Relaxed crystal structures

CrO2H (R-3m), relaxed in r2SCAN+rVV10:
{"group": "R-3m", "cell": {"a": 2.963, "c": 13.238}, "sites": [["Cr", "3a", 0, 0, 0], ["H", "3b", 0, 0, 0.5], ["O", "6c", 0, 0, 0.4095]]}

AlCrO4H2 (P-3m1), relaxed in r2SCAN+rVV10:
{"group": "P-3m1", "cell": {"a": 2.896, "c": 8.778}, "sites": [["Cr", "1a", 0, 0, 0], ["Al", "1b", 0, 0, 0.5], ["O", "2d", "1/3", "2/3", 0.1185], ["H", "2d", "1/3", "2/3", 0.2558], ["O", "2d", "1/3", "2/3", 0.392]]}

AlCrO4H2 (P-3m1), relaxed in r2SCAN:
{"group": "P-3m1", "cell": {"a": 2.904, "c": 8.781}, "sites": [["Cr", "1a", 0, 0, 0], ["Al", "1b", 0, 0, 0.5], ["O", "2d", "1/3", "2/3", 0.1183], ["H", "2d", "1/3", "2/3", 0.2558], ["O", "2d", "1/3", "2/3", 0.3921]]}

Be2CrO4H (P-3m1), relaxed in r2SCAN+rVV10:
{"group": "P-3m1", "cell": {"a": 2.796, "c": 8.869}, "sites": [["Cr", "1a", 0, 0, 0], ["O", "2d", "1/3", "2/3", 0.1236], ["Be", "2d", "1/3", "2/3", 0.3069], ["O", "2c", 0, 0, 0.3628], ["H", "1b", 0, 0, 0.5]]}

Be2VO4H (P-3m1), relaxed in r2SCAN+rVV10:
{"group": "P-3m1", "cell": {"a": 2.779, "c": 8.993}, "sites": [["V", "1a", 0, 0, 0], ["O", "2d", "1/3", "2/3", 0.1284], ["Be", "2d", "1/3", "2/3", 0.3093], ["O", "2c", 0, 0, 0.3647], ["H", "1b", 0, 0, 0.5]]}

Be2GaO4H (P-3m1), no spin, relaxed in r2SCAN+rVV10:
{"group": "P-3m1", "cell": {"a": 2.822, "c": 8.792}, "sites": [["Ga", "1a", 0, 0, 0], ["O", "2d", "1/3", "2/3", 0.1206], ["Be", "2d", "1/3", "2/3", 0.3056], ["O", "2c", 0, 0, 0.3615], ["H", "1b", 0, 0, 0.5]]}

BeCrO3H (P-3m1), relaxed in r2SCAN+rVV10:
{"group": "P-3m1", "cell": {"a": 2.851, "c": 13.288}, "sites": [["Cr", "1a", 0, 0, 0], ["Cr", "1b", 0, 0, 0.5], ["O", "2d", "1/3", "2/3", 0.0805], ["Be", "2d", "1/3", "2/3", 0.2027], ["O", "2d", "1/3", "2/3", 0.7616], ["H", "2d", "1/3", "2/3", 0.6729], ["O", "2d", "1/3", "2/3", 0.58]]}
